Computed properties of NaCuHfN2 (P-4m2)

NaCuHfN2 was derived from KCuTiN2 (P-4m2; itself a randomly generated crystal) by replacing K by Na, then replacing Ti by Hf.

VASP relaxed the cell in PBEsol, with PBE PAW potentials (N, Na_pv, Cu, Hf_pv), a 520 eV cutoff, Gaussian smearing of 0.02 eV. That geometry also served for G0W0@LDA (ABINIT). A copy was also relaxed with the machine-learned potential PET-MAD-S 1.6 and r2SCAN (GPAW).

Computing times, on virtual CPUs of a shared server
Method | k-points | One run
PBEsol (VASP) | 7×7×4 | not given
r2SCAN (GPAW) | 7×7×4 | 3 min on 2 CPUs
HSE06 (VASP) | 4×4×3 | not given
G0W0@LDA (ABINIT) | 3×3×2 | not given
PET-MAD-S 1.6 | n/a | under 1 s on 1 CPU
One run is the wall time to compute the 5-atom cell from scratch, at fixed geometry with those k-points, plus any analysis of its bands, orbitals and charges, which differs between methods.

The G0W0@LDA k-mesh misses a band edge, which was reached by a step of 0.25 eV along the PBEsol bands.

The crystal is tetragonal (P-4m2). Its primitive cell in POSCAR format:
NaCuHfN2
1.0
3.7034 0 0
0 3.7034 0
0 0 5.5308
N Na Hf Cu
2 1 1 1
Direct
0.5 0 0.3214
0 0.5 0.6786
0 0 0
0.5 0.5 0.5
0 0 0.5

At 0 K, PBEsol finds no imaginary vibration at the zone centre.

Property | Method and value
Band gap (eV) | PBEsol gives 0.37, G0W0@LDA gives 1.04, r2SCAN gives 0.66
Formation energy (eV/atom) | PBEsol gives −0.686, PET-MAD-S 1.6 gives −0.699
Volume per atom (Å³) | PBEsol gives 15.17, PET-MAD-S 1.6 gives 15.53, r2SCAN gives 15.32
Bulk modulus (GPa) | PBEsol gives 75, PET-MAD-S 1.6 gives 72
Harmonic-mean electron mass (m_e) | PBEsol gives 0.293, r2SCAN gives 0.304
Harmonic-mean hole mass (m_e) | PBEsol gives 1.40, r2SCAN gives 1.50
Shear modulus (GPa) | PBEsol gives 39, PET-MAD-S 1.6 gives 28

In PBEsol the gap is indirect; the valence edge is mainly N p and Cu d. The hybrid HSE06 in the program VASP disagrees on the band gap, giving 1.55 eV.